Relaxed structures: Pa-3 RuTe2(111) on P63/mmc WSe2(0001)

1 cell of RuTe2(111) on 7 of WSe2(0001), with [1-10] along [5-4-10]; the film is strained by −3.8% and −3.8% in the plane and +2.7% along its normal. The learned potential PET-MAD placed the film on the substrate, for up to three pairs of terminations. DFT then relaxed up to 6 Å on each side of the interface, with the rest of the substrate held and the rest of the film rigid, and the same atoms of each slab alone.

The interface (24 Ru, 56 Se, 48 Te and 28 W atoms), relaxed in r2SCAN+rVV10:
156
Lattice="-1.6497 8.5719 0 -6.5986 -5.7146 0 0 0 61.44" pbc="T T F"
Se -6.592 -1.912 6.749
Se -3.293 -1.912 6.749
Se -4.942 0.946 6.749
Se -1.643 0.946 6.749
Se -6.592 3.803 6.749
Se -3.293 3.803 6.749
Se -1.643 6.66 6.749
W -6.595 -3.817 8.413
W -4.945 -0.959 8.413
W -1.646 -0.959 8.413
W -6.595 1.898 8.413
W -3.296 1.898 8.413
W -4.945 4.755 8.413
W -1.646 4.755 8.413
Se -6.595 -1.912 10.073
Se -3.296 -1.912 10.073
Se -4.945 0.945 10.073
Se -1.646 0.945 10.073
Se -6.595 3.803 10.073
Se -3.296 3.803 10.073
Se -1.646 6.66 10.073
Se -6.599 -3.81 13.389
Se -4.949 -0.952 13.389
Se -1.65 -0.952 13.389
Se -6.599 1.905 13.389
Se -3.299 1.905 13.389
Se -4.949 4.762 13.389
Se -1.65 4.762 13.389
W -6.599 -1.905 15.056
W -3.299 -1.905 15.056
W -4.949 0.952 15.056
W -1.65 0.952 15.056
W -6.599 3.81 15.056
W -3.299 3.81 15.056
W -1.65 6.667 15.056
Se -6.599 -3.81 16.722
Se -4.949 -0.952 16.722
Se -1.65 -0.952 16.722
Se -6.599 1.905 16.722
Se -3.299 1.905 16.722
Se -4.949 4.762 16.722
Se -1.65 4.762 16.722
Se -6.599 -1.905 19.931
Se -3.299 -1.905 19.931
Se -4.949 0.952 19.931
Se -1.65 0.952 19.931
Se -6.599 3.81 19.931
Se -3.299 3.81 19.931
Se -1.65 6.667 19.931
W -6.599 -3.81 21.597
W -4.949 -0.952 21.597
W -1.65 -0.952 21.597
W -6.599 1.905 21.597
W -3.299 1.905 21.597
W -4.949 4.762 21.597
W -1.65 4.762 21.597
Se -6.599 -1.905 23.263
Se -3.299 -1.905 23.263
Se -4.949 0.952 23.263
Se -1.65 0.952 23.263
Se -6.599 3.81 23.263
Se -3.299 3.81 23.263
Se -1.65 6.667 23.263
Se -6.649 -3.761 26.549
Se -5.004 -0.905 26.545
Se -1.704 -0.9 26.548
Se -6.656 1.952 26.549
Se -3.356 1.952 26.547
Se -5.003 4.812 26.547
Se -1.701 4.81 26.548
W -6.648 -1.86 28.216
W -3.354 -1.852 28.213
W -5.01 0.997 28.213
W -1.702 1.005 28.214
W -6.651 3.855 28.217
W -3.353 3.858 28.21
W -1.709 6.714 28.217
Se -6.647 -3.762 29.886
Se -5.003 -0.904 29.883
Se -1.707 -0.895 29.882
Se -6.659 1.949 29.886
Se -3.36 1.954 29.87
Se -5 4.815 29.875
Se -1.704 4.808 29.878
Te -1.967 1.743 33.054
Te -6.114 3.744 33.053
Te -2.311 6.321 33.058
Te -5.121 -0.832 33.642
Ru -3.299 -2.688 34.331
Ru -0.152 0.114 34.282
Ru -4.424 1.669 34.339
Ru -1.052 4.227 34.328
Te -3.476 3.927 34.937
Te -1.792 -1.223 35.782
Te -6.437 2.238 35.796
Te -0.516 2.196 35.782
Te -4.58 -2.924 36.646
Te -7.21 -0.256 36.648
Te -3.572 0.679 36.644
Te -3.47 3.931 37.717
Ru -5.121 -0.83 38.107
Ru -1.815 2.022 38.121
Ru -5.95 3.454 38.123
Ru -2.645 6.319 38.122
Te -0.171 0.12 38.593
Te -6.736 -2.289 39.554
Te -3.05 -1.502 39.554
Te -5.574 1.298 39.554
Te -3.019 1.803 40.484
Te -5.539 4.603 40.483
Te -1.853 5.386 40.483
Te -0.172 0.121 41.443
Ru -5.944 -3.215 41.922
Ru -2.646 -0.355 41.922
Ru -6.771 1.072 41.921
Ru -3.47 3.932 41.921
Te -5.12 -0.832 42.398
Te -5.087 2.473 43.36
Te -1.4 3.26 43.36
Te -3.924 6.06 43.36
Te -5.152 -4.138 44.289
Te -2.24 0.793 44.289
Te -1.369 6.565 44.291
Te -5.12 -0.832 45.249
Ru -3.472 -2.737 45.727
Ru -0.171 0.122 45.727
Ru -4.294 1.548 45.728
Ru -0.996 4.407 45.728
Te -3.47 3.93 46.205
Te -1.788 -1.336 47.166
Te -6.349 2.308 47.166
Te -0.625 2.25 47.166
Te -4.668 -2.959 48.096
Te -7.189 -0.159 48.095
Te -3.502 0.624 48.095
Te -3.471 3.93 49.055
Ru -5.12 -0.83 49.533
Ru -1.822 2.025 49.533
Ru -5.945 3.454 49.534
Ru -2.645 6.31 49.534
Te -0.172 0.122 49.954
Te -6.689 -2.338 51.007
Te -3.035 -1.432 51.005
Te -5.633 1.279 50.996
Te -3.091 1.855 51.871
Te -5.464 4.65 51.872
Te -1.848 5.304 51.893
Te -0.172 0.097 52.745
Ru -5.851 -3.33 53.288
Ru -2.619 -0.22 53.29
Ru -6.859 1.037 53.267
Ru -3.481 3.939 53.349
Te -5.12 -0.845 53.917
Te -1.672 2.334 54.642
Te -5.753 3.179 54.66
Te -3.144 6.278 54.686

The strained slab of Pa-3 RuTe2(111) alone (24 Ru and 48 Te atoms), relaxed in r2SCAN+rVV10:
72
Lattice="-1.6497 8.5719 0 -6.5986 -5.7146 0 0 0 35.84" pbc="T T F"
Te -1.971 1.768 7.146
Te -6.106 3.744 7.137
Te -2.329 6.33 7.16
Te -5.124 -0.823 7.76
Ru -3.306 -2.68 8.426
Ru -0.156 0.124 8.381
Ru -4.428 1.679 8.435
Ru -1.061 4.237 8.415
Te -3.482 3.937 9.03
Te -1.802 -1.209 9.879
Te -6.444 2.246 9.89
Te -0.52 2.207 9.877
Te -4.584 -2.914 10.749
Te -7.217 -0.247 10.749
Te -3.581 0.693 10.748
Te -3.477 3.941 11.813
Ru -5.128 -0.819 12.208
Ru -1.82 2.034 12.219
Ru -5.956 3.463 12.221
Ru -2.653 6.33 12.221
Te -0.177 0.131 12.692
Te -6.743 -2.279 13.654
Te -3.057 -1.492 13.653
Te -5.58 1.308 13.654
Te -3.025 1.813 14.584
Te -5.545 4.613 14.582
Te -1.859 5.396 14.583
Te -0.178 0.131 15.543
Ru -5.95 -3.204 16.021
Ru -2.652 -0.345 16.021
Ru -6.778 1.082 16.021
Ru -3.476 3.942 16.021
Te -5.126 -0.822 16.498
Te -5.093 2.483 17.46
Te -1.407 3.27 17.459
Te -3.93 6.07 17.46
Te -5.158 -4.128 18.389
Te -2.246 0.804 18.388
Te -1.375 6.575 18.39
Te -5.127 -0.821 19.349
Ru -3.478 -2.727 19.827
Ru -0.177 0.132 19.827
Ru -4.301 1.558 19.827
Ru -1.003 4.417 19.827
Te -3.476 3.94 20.304
Te -1.794 -1.326 21.266
Te -6.356 2.318 21.265
Te -0.631 2.261 21.266
Te -4.675 -2.949 22.196
Te -7.195 -0.149 22.194
Te -3.509 0.634 22.195
Te -3.477 3.941 23.155
Ru -5.126 -0.82 23.633
Ru -1.829 2.035 23.633
Ru -5.952 3.465 23.633
Ru -2.651 6.32 23.633
Te -0.179 0.132 24.054
Te -6.696 -2.328 25.106
Te -3.041 -1.421 25.105
Te -5.64 1.289 25.096
Te -3.098 1.865 25.971
Te -5.471 4.66 25.971
Te -1.855 5.314 25.993
Te -0.178 0.107 26.845
Ru -5.857 -3.32 27.388
Ru -2.625 -0.21 27.39
Ru -6.866 1.047 27.366
Ru -3.488 3.949 27.448
Te -5.127 -0.835 28.017
Te -1.678 2.344 28.741
Te -5.759 3.189 28.76
Te -3.151 6.288 28.786

The interface (24 Ru, 56 Se, 48 Te and 28 W atoms), relaxed in r2SCAN+rVV10:
156
Lattice="-1.6497 8.5719 0 -6.5986 -5.7146 0 0 0 64" pbc="T T F"
Se -6.592 -1.912 7.681
Se -3.293 -1.912 7.681
Se -4.942 0.946 7.681
Se -1.643 0.946 7.681
Se -6.592 3.803 7.681
Se -3.293 3.803 7.681
Se -1.643 6.66 7.681
W -6.595 -3.817 9.344
W -4.945 -0.959 9.344
W -1.646 -0.959 9.344
W -6.595 1.898 9.344
W -3.296 1.898 9.344
W -4.945 4.755 9.344
W -1.646 4.755 9.344
Se -6.595 -1.912 11.005
Se -3.296 -1.912 11.005
Se -4.945 0.945 11.005
Se -1.646 0.945 11.005
Se -6.595 3.803 11.005
Se -3.296 3.803 11.005
Se -1.646 6.66 11.005
Se -6.599 -3.81 14.321
Se -4.949 -0.952 14.321
Se -1.65 -0.952 14.321
Se -6.599 1.905 14.321
Se -3.299 1.905 14.321
Se -4.949 4.762 14.321
Se -1.65 4.762 14.321
W -6.599 -1.905 15.987
W -3.299 -1.905 15.987
W -4.949 0.952 15.987
W -1.65 0.952 15.987
W -6.599 3.81 15.987
W -3.299 3.81 15.987
W -1.65 6.667 15.987
Se -6.599 -3.81 17.653
Se -4.949 -0.952 17.653
Se -1.65 -0.952 17.653
Se -6.599 1.905 17.653
Se -3.299 1.905 17.653
Se -4.949 4.762 17.653
Se -1.65 4.762 17.653
Se -6.599 -1.905 20.862
Se -3.299 -1.905 20.862
Se -4.949 0.952 20.862
Se -1.65 0.952 20.862
Se -6.599 3.81 20.862
Se -3.299 3.81 20.862
Se -1.65 6.667 20.862
W -6.599 -3.81 22.529
W -4.949 -0.952 22.529
W -1.65 -0.952 22.529
W -6.599 1.905 22.529
W -3.299 1.905 22.529
W -4.949 4.762 22.529
W -1.65 4.762 22.529
Se -6.599 -1.905 24.195
Se -3.299 -1.905 24.195
Se -4.949 0.952 24.195
Se -1.65 0.952 24.195
Se -6.599 3.81 24.195
Se -3.299 3.81 24.195
Se -1.65 6.667 24.195
Se -6.606 -3.812 27.475
Se -4.961 -0.954 27.477
Se -1.663 -0.954 27.467
Se -6.603 1.903 27.469
Se -3.311 1.898 27.469
Se -4.956 4.76 27.467
Se -1.653 4.761 27.47
W -6.607 -1.908 29.145
W -3.311 -1.91 29.139
W -1.663 0.949 29.137
W -4.959 0.951 29.144
W -6.601 3.802 29.138
W -3.304 3.802 29.13
W -1.658 6.673 29.131
Se -6.606 -3.823 30.798
Se -4.958 -0.952 30.812
Se -1.66 -0.953 30.796
Se -6.611 1.903 30.814
Se -3.308 1.905 30.813
Se -4.945 4.753 30.793
Se -1.666 4.774 30.79
Te -0.854 3.447 33.851
Te -4.706 -3.083 34.032
Te -2.237 7.658 34.269
Te -5.007 0.499 34.808
Ru -6.685 -4.286 35.522
Ru -3.238 -1.402 35.501
Ru -7.552 -0.161 35.48
Ru -4.328 2.8 35.693
Te -3.423 5.132 35.973
Te -6.336 3.581 36.944
Te -7.112 -2.206 37.01
Te -1.732 0.054 36.989
Te -4.538 -1.634 37.826
Te -7.142 1.085 37.837
Te -3.497 1.942 37.923
Te -3.404 5.233 38.837
Ru -5.067 0.455 39.315
Ru -1.76 3.318 39.337
Ru -5.886 4.747 39.299
Ru -2.578 7.612 39.314
Te -6.709 -4.303 39.792
Te -6.676 -0.998 40.754
Te -2.99 -0.211 40.754
Te -5.513 2.589 40.754
Te -3.829 -2.678 41.682
Te -2.958 3.094 41.684
Te -1.792 6.677 41.683
Te -6.71 -4.303 42.643
Ru -5.884 -1.924 43.121
Ru -2.586 0.936 43.122
Ru -6.711 2.363 43.121
Ru -3.41 5.223 43.121
Te -5.06 0.459 43.598
Te -2.214 -1.221 44.56
Te -5.027 3.764 44.56
Te -1.34 4.551 44.56
Te -5.092 -2.847 45.489
Te -7.907 2.142 45.49
Te -2.18 2.084 45.489
Te -5.06 0.459 46.449
Ru -6.709 -4.301 46.927
Ru -3.412 -1.446 46.927
Ru -7.535 -0.017 46.928
Ru -4.234 2.839 46.928
Te -3.41 5.221 47.404
Te -7.163 -2.173 48.366
Te -1.727 -0.045 48.366
Te -6.289 3.599 48.366
Te -4.608 -1.668 49.296
Te -7.129 1.132 49.294
Te -3.442 1.915 49.295
Te -3.411 5.222 50.255
Ru -5.059 0.461 50.733
Ru -1.762 3.316 50.733
Ru -5.885 4.745 50.734
Ru -2.585 7.601 50.733
Te -6.713 -4.309 51.227
Te -6.654 -1.014 52.132
Te -2.966 -0.161 52.202
Te -5.571 2.568 52.206
Te -2.997 3.138 53.044
Te -3.781 -2.658 53.097
Te -1.816 6.615 53.1
Te -6.7 -4.238 54.112
Ru -5.795 -1.885 54.352
Ru -2.6 1.089 54.547
Ru -6.784 2.327 54.495
Ru -3.454 5.193 54.528
Te -5.079 0.439 55.082
Te -1.466 -1.057 55.907
Te -5.37 3.981 56.073
Te -2.683 3.13 56.315

The strained slab of Pa-3 RuTe2(111) alone (24 Ru and 48 Te atoms), relaxed in r2SCAN+rVV10:
72
Lattice="-1.6497 8.5719 0 -6.5986 -5.7146 0 0 0 35.84" pbc="T T F"
Te -0.81 3.469 6.659
Te -4.692 -3.074 6.876
Te -2.245 7.659 7.182
Te -4.999 0.501 7.726
Ru -6.665 -4.271 8.397
Ru -3.216 -1.39 8.373
Ru -7.538 -0.157 8.356
Ru -4.326 2.801 8.598
Te -3.413 5.131 8.851
Te -6.334 3.591 9.836
Te -7.102 -2.198 9.881
Te -1.721 0.075 9.874
Te -4.528 -1.624 10.715
Te -7.138 1.091 10.725
Te -3.49 1.952 10.821
Te -3.396 5.245 11.72
Ru -5.059 0.465 12.205
Ru -1.749 3.331 12.22
Ru -5.876 4.757 12.186
Ru -2.57 7.623 12.201
Te -6.7 -4.293 12.68
Te -6.667 -0.987 13.642
Te -2.981 -0.201 13.642
Te -5.505 2.599 13.642
Te -3.82 -2.667 14.57
Te -2.949 3.104 14.572
Te -1.783 6.688 14.571
Te -6.701 -4.292 15.531
Ru -5.875 -1.913 16.009
Ru -2.577 0.946 16.01
Ru -6.702 2.374 16.009
Ru -3.401 5.233 16.009
Te -5.051 0.469 16.486
Te -2.205 -1.21 17.448
Te -5.018 3.775 17.448
Te -1.331 4.561 17.448
Te -5.083 -2.836 18.377
Te -2.171 2.095 18.377
Te -7.898 2.152 18.378
Te -5.051 0.47 19.337
Ru -6.7 -4.291 19.815
Ru -3.403 -1.436 19.815
Ru -7.526 -0.006 19.816
Ru -4.225 2.849 19.816
Te -3.401 5.232 20.292
Te -7.154 -2.163 21.254
Te -1.718 -0.035 21.254
Te -6.28 3.609 21.254
Te -4.599 -1.658 22.184
Te -7.12 1.142 22.183
Te -3.433 1.926 22.183
Te -3.402 5.232 23.143
Ru -5.05 0.471 23.621
Ru -1.753 3.326 23.621
Ru -5.876 4.756 23.622
Ru -2.576 7.611 23.622
Te -6.704 -4.298 24.115
Te -6.645 -1.003 25.02
Te -2.957 -0.151 25.09
Te -5.562 2.579 25.094
Te -2.988 3.149 25.932
Te -3.772 -2.647 25.985
Te -1.807 6.626 25.989
Te -6.691 -4.227 27
Ru -5.786 -1.874 27.24
Ru -2.591 1.099 27.435
Ru -6.775 2.337 27.383
Ru -3.445 5.203 27.416
Te -5.07 0.45 27.97
Te -1.457 -1.047 28.795
Te -5.361 3.991 28.961
Te -2.674 3.14 29.203
